Relaxed crystal structures

La2MgHfO6 (P21/c), relaxed in r2SCAN:
{"group": "P2_1/c", "cell": {"a": 5.66, "b": 5.761, "c": 9.833, "beta": 124.91}, "sites": [["La", "4e", 0.2383, 0.0419, 0.7489], ["Mg", "2a", 0, 0, 0], ["Hf", "2d", 0.5, 0, 0.5], ["O", "4e", 0.1582, 0.2042, 0.451], ["O", "4e", 0.2442, 0.708, 0.4484], ["O", "4e", 0.3463, 0.0295, 0.2516]]}

Mg2Hf5O12 (P-1), relaxed in r2SCAN:
{"group": "P-1", "cell": {"a": 5.973, "b": 6.202, "c": 6.191, "alpha": 100.3, "beta": 98.98, "gamma": 98.49}, "sites": [["Hf", "1a", 0, 0, 0], ["Mg", "2i", 0.1363, 0.3224, 0.5921], ["Hf", "2i", 0.6128, 0.1476, 0.3291], ["Hf", "2i", 0.2979, 0.6068, 0.1337], ["O", "2i", 0.326, 0.9431, 0.0996], ["O", "2i", 0.0769, 0.321, 0.9345], ["O", "2i", 0.9399, 0.1116, 0.3148], ["O", "2i", 0.4464, 0.5968, 0.8327], ["O", "2i", 0.8085, 0.4228, 0.5791], ["O", "2i", 0.5789, 0.8215, 0.4118]]}

Mg2Hf5O12 (P-1), relaxed in HSE06:
{"group": "P-1", "cell": {"a": 5.971, "b": 6.203, "c": 6.202, "alpha": 100.29, "beta": 99.02, "gamma": 98.46}, "sites": [["Hf", "1a", 0, 0, 0], ["Mg", "2i", 0.1357, 0.3221, 0.5907], ["Hf", "2i", 0.6123, 0.1477, 0.3296], ["Hf", "2i", 0.2977, 0.6066, 0.1335], ["O", "2i", 0.3258, 0.9431, 0.1006], ["O", "2i", 0.0759, 0.3211, 0.9347], ["O", "2i", 0.939, 0.1119, 0.3136], ["O", "2i", 0.4462, 0.5971, 0.8334], ["O", "2i", 0.808, 0.4218, 0.5789], ["O", "2i", 0.5787, 0.8216, 0.4116]]}

Mg2Hf3Zr2O12 (P-1), relaxed in r2SCAN:
{"group": "P-1", "cell": {"a": 5.993, "b": 6.235, "c": 6.167, "alpha": 100.41, "beta": 98.95, "gamma": 98.51}, "sites": [["Hf", "1a", 0, 0, 0], ["Mg", "2i", 0.1397, 0.3254, 0.5942], ["Zr", "2i", 0.6163, 0.1454, 0.3249], ["Hf", "2i", 0.2979, 0.6062, 0.1341], ["O", "2i", 0.3244, 0.9389, 0.0909], ["O", "2i", 0.0781, 0.3203, 0.9355], ["O", "2i", 0.9452, 0.1117, 0.3179], ["O", "2i", 0.4458, 0.5937, 0.8312], ["O", "2i", 0.8108, 0.4226, 0.5793], ["O", "2i", 0.5764, 0.8207, 0.4098]]}

Mg2Hf5O12 (P1), relaxed in r2SCAN:
{"group": "P1", "cell": {"a": 6.033, "b": 6.163, "c": 6.082, "alpha": 100.08, "beta": 99.1, "gamma": 99.03}, "sites": [["Mg", "1a", 0, 0, 0], ["Mg", "1a", 0.1355, 0.3025, 0.5829], ["Hf", "1a", 0.8663, 0.7007, 0.3923], ["Hf", "1a", 0.6084, 0.1308, 0.2991], ["Hf", "1a", 0.3893, 0.863, 0.7006], ["Hf", "1a", 0.2849, 0.5934, 0.1146], ["Hf", "1a", 0.7097, 0.385, 0.8537], ["O", "1a", 0.3217, 0.927, 0.0777], ["O", "1a", 0.6776, 0.0675, 0.9244], ["O", "1a", 0.0731, 0.3177, 0.9142], ["O", "1a", 0.9251, 0.6693, 0.0641], ["O", "1a", 0.926, 0.0588, 0.3269], ["O", "1a", 0.0579, 0.8807, 0.6869], ["O", "1a", 0.4553, 0.5892, 0.8246], ["O", "1a", 0.5645, 0.4161, 0.1688], ["O", "1a", 0.8097, 0.4241, 0.5565], ["O", "1a", 0.1842, 0.5733, 0.416], ["O", "1a", 0.5704, 0.8157, 0.4233], ["O", "1a", 0.4263, 0.1727, 0.5772]]}

Sm2MgHfO6 (P21/c), relaxed in r2SCAN:
{"group": "P2_1/c", "cell": {"a": 5.492, "b": 5.742, "c": 9.6, "beta": 124.28}, "sites": [["Sm", "4e", 0.2304, 0.0595, 0.7483], ["Mg", "2a", 0, 0, 0], ["Hf", "2d", 0.5, 0, 0.5], ["O", "4e", 0.1394, 0.1965, 0.4425], ["O", "4e", 0.2431, 0.7011, 0.4383], ["O", "4e", 0.3655, 0.0434, 0.2513]]}

Nd2MgHfO6 (P21/c), relaxed in r2SCAN:
{"group": "P2_1/c", "cell": {"a": 5.559, "b": 5.768, "c": 9.693, "beta": 124.55}, "sites": [["Nd", "4e", 0.2331, 0.0552, 0.7487], ["Mg", "2a", 0, 0, 0], ["Hf", "2d", 0.5, 0, 0.5], ["O", "4e", 0.1472, 0.1996, 0.4461], ["O", "4e", 0.2442, 0.704, 0.443], ["O", "4e", 0.3564, 0.0373, 0.2512]]}

Ho2MgHfO6 (P21/c), relaxed in r2SCAN:
{"group": "P2_1/c", "cell": {"a": 5.363, "b": 5.652, "c": 9.449, "beta": 123.45}, "sites": [["Ho", "4e", 0.2229, 0.0638, 0.7463], ["Mg", "2a", 0, 0, 0], ["Hf", "2d", 0.5, 0, 0.5], ["O", "4e", 0.1271, 0.194, 0.4359], ["O", "4e", 0.2351, 0.6979, 0.4274], ["O", "4e", 0.3847, 0.0565, 0.2529]]}

Lu2MgHfO6 (P21/c), relaxed in r2SCAN:
{"group": "P2_1/c", "cell": {"a": 5.311, "b": 5.599, "c": 9.422, "beta": 122.87}, "sites": [["Lu", "4e", 0.2184, 0.0636, 0.7448], ["Mg", "2a", 0, 0, 0], ["Hf", "2d", 0.5, 0, 0.5], ["O", "4e", 0.123, 0.1944, 0.4334], ["O", "4e", 0.2292, 0.6976, 0.4218], ["O", "4e", 0.3942, 0.0629, 0.2546]]}

Tb2MgZrO6 (P21/c), relaxed in r2SCANh:
{"group": "P2_1/c", "cell": {"a": 5.412, "b": 5.693, "c": 9.509, "beta": 123.67}, "sites": [["Tb", "4e", 0.225, 0.0626, 0.747], ["Mg", "2a", 0, 0, 0], ["Zr", "2d", 0.5, 0, 0.5], ["O", "4e", 0.1293, 0.1951, 0.437], ["O", "4e", 0.2363, 0.6981, 0.4304], ["O", "4e", 0.3789, 0.0535, 0.2516]]}

Y2MgZrO6 (P21/c), relaxed in r2SCANh:
{"group": "P2_1/c", "cell": {"a": 5.398, "b": 5.676, "c": 9.497, "beta": 123.51}, "sites": [["Y", "4e", 0.224, 0.063, 0.7464], ["Mg", "2a", 0, 0, 0], ["Zr", "2d", 0.5, 0, 0.5], ["O", "4e", 0.1277, 0.1947, 0.4362], ["O", "4e", 0.2344, 0.6979, 0.4282], ["O", "4e", 0.3824, 0.0567, 0.2522]]}

Gd2MgZrO6 (P21/c), relaxed in r2SCANh:
{"group": "P2_1/c", "cell": {"a": 5.46, "b": 5.722, "c": 9.57, "beta": 123.97}, "sites": [["Gd", "4e", 0.2279, 0.0606, 0.7477], ["Mg", "2a", 0, 0, 0], ["Zr", "2d", 0.5, 0, 0.5], ["O", "4e", 0.1331, 0.1957, 0.4391], ["O", "4e", 0.2391, 0.699, 0.4338], ["O", "4e", 0.3732, 0.0495, 0.2512]]}

Gd2MgHfO6 (P21/c), relaxed in r2SCANh:
{"group": "P2_1/c", "cell": {"a": 5.451, "b": 5.711, "c": 9.543, "beta": 124.1}, "sites": [["Gd", "4e", 0.229, 0.0604, 0.7478], ["Mg", "2a", 0, 0, 0], ["Hf", "2d", 0.5, 0, 0.5], ["O", "4e", 0.1352, 0.195, 0.4405], ["O", "4e", 0.2419, 0.6997, 0.4352], ["O", "4e", 0.3712, 0.0477, 0.2517]]}

Gd2MgHfO6 (P21/c), relaxed in r2SCAN:
{"group": "P2_1/c", "cell": {"a": 5.458, "b": 5.718, "c": 9.559, "beta": 124.08}, "sites": [["Gd", "4e", 0.2288, 0.0602, 0.7478], ["Mg", "2a", 0, 0, 0], ["Hf", "2d", 0.5, 0, 0.5], ["O", "4e", 0.1349, 0.195, 0.4403], ["O", "4e", 0.2415, 0.6996, 0.4348], ["O", "4e", 0.3719, 0.0478, 0.2518]]}

Gd2MgHfO6 (Ibca), relaxed in r2SCAN:
{"group": "Ibca", "cell": {"a": 10.196, "b": 10.29, "c": 10.494}, "sites": [["Mg", "8b", 0.25, 0.25, 0.25], ["Hf", "8c", 0.9626, 0, 0.25], ["Gd", "8d", 0.25, 0.9736, 0], ["Gd", "8e", 0, 0.25, 0.9633], ["O", "16f", 0.3972, 0.1409, 0.3746], ["O", "16f", 0.3881, 0.3996, 0.1595], ["O", "16f", 0.1591, 0.3743, 0.3749]]}

Gd2MgHfO6 (P21/m), relaxed in r2SCAN:
{"group": "P2_1/m", "cell": {"a": 5.76, "b": 7.906, "c": 5.452, "beta": 89.02}, "sites": [["Mg", "2a", 0, 0, 0], ["Hf", "2d", 0.5, 0, 0.5], ["Gd", "2e", 0.9495, 0.25, 0.5179], ["Gd", "2e", 0.4202, 0.25, 0.9838], ["O", "2e", 0.0491, 0.25, 0.1258], ["O", "2e", 0.5479, 0.25, 0.3824], ["O", "4f", 0.1995, 0.4361, 0.6916], ["O", "4f", 0.6887, 0.44, 0.8043]]}
